Relaxed point defects in HgCd2TeSe2 (Cc)

Each is one defect in a periodic cell, named by the atoms that it adds and removes. Nearby atoms may have rearranged, and its site needn't be the most stable one. Unless it was free, the lattice is the bulk crystal's, which may come from another functional.

One Cd vacancy (Cd19Hg10Se20Te10), relaxed in r2SCAN+rVV10:
59
Lattice="-10.2004 0 7.2172 -8.9201 6.6254 -7.2094 -17.8403 0 -14.4188" pbc="T T T"
Cd -24.338 5.531 -18.006
Te -29.274 5.572 -17.199
Te -21.689 5.4 -17.057
Cd -26.047 3.382 -14.744
Cd -17.959 3.476 -14.366
Hg -29.349 5.561 -14.423
Hg -21.615 5.304 -14.216
Te -19.902 1.49 -13.631
Se -34.403 5.55 -13.47
Se -26.783 5.548 -13.51
Se -22.139 2.79 -13.438
Se -19.071 5.666 -13.428
Hg -19.071 1.349 -10.972
Cd -30.588 3.078 -10.869
Cd -15.233 3.221 -10.878
Cd -22.629 3.083 -10.801
Cd -26.878 5.541 -10.83
Cd -19.248 5.632 -10.784
Hg -26.612 1.461 -10.733
Te -24.165 5.36 -10.051
Se -16.611 1.117 -9.973
Se -24.12 1.052 -9.929
Se -12.764 3.372 -9.912
Te -16.576 5.489 -9.904
Se -28.114 3.429 -9.839
Se -20.266 3.433 -9.73
Cd -24.358 1.122 -7.302
Cd -16.699 1.092 -7.309
Cd -12.821 3.493 -7.251
Hg -24.276 5.382 -7.256
Cd -20.328 3.484 -7.084
Hg -16.283 5.267 -7.119
Te -14.03 1.07 -6.36
Se -25.635 3.227 -6.326
Se -17.824 3.249 -6.253
Se -10.299 3.25 -6.292
Se -21.75 5.551 -6.265
Se -13.868 5.69 -6.34
Te -21.738 1.193 -6.244
Cd -14.097 5.429 -3.764
Hg -14.06 1.199 -3.553
Cd -10.132 3.231 -3.625
Cd -17.793 3.257 -3.604
Cd -21.853 5.621 -3.602
Hg -6.036 0.992 -3.535
Hg -21.711 1.122 -3.422
Se -7.604 3.257 -2.826
Te -19.106 5.632 -2.781
Se -19.106 1.128 -2.701
Se -11.516 1.175 -2.657
Se -15.317 3.365 -2.645
Se -3.715 1.105 -2.438
Hg -18.871 4.955 -0.151
Cd -19.192 1.148 -0.056
Cd -11.592 1.076 0.005
Cd -15.172 3.446 0.015
Te -8.897 1.026 0.909
Te -16.541 1.143 0.886
Se -12.699 3.312 0.912
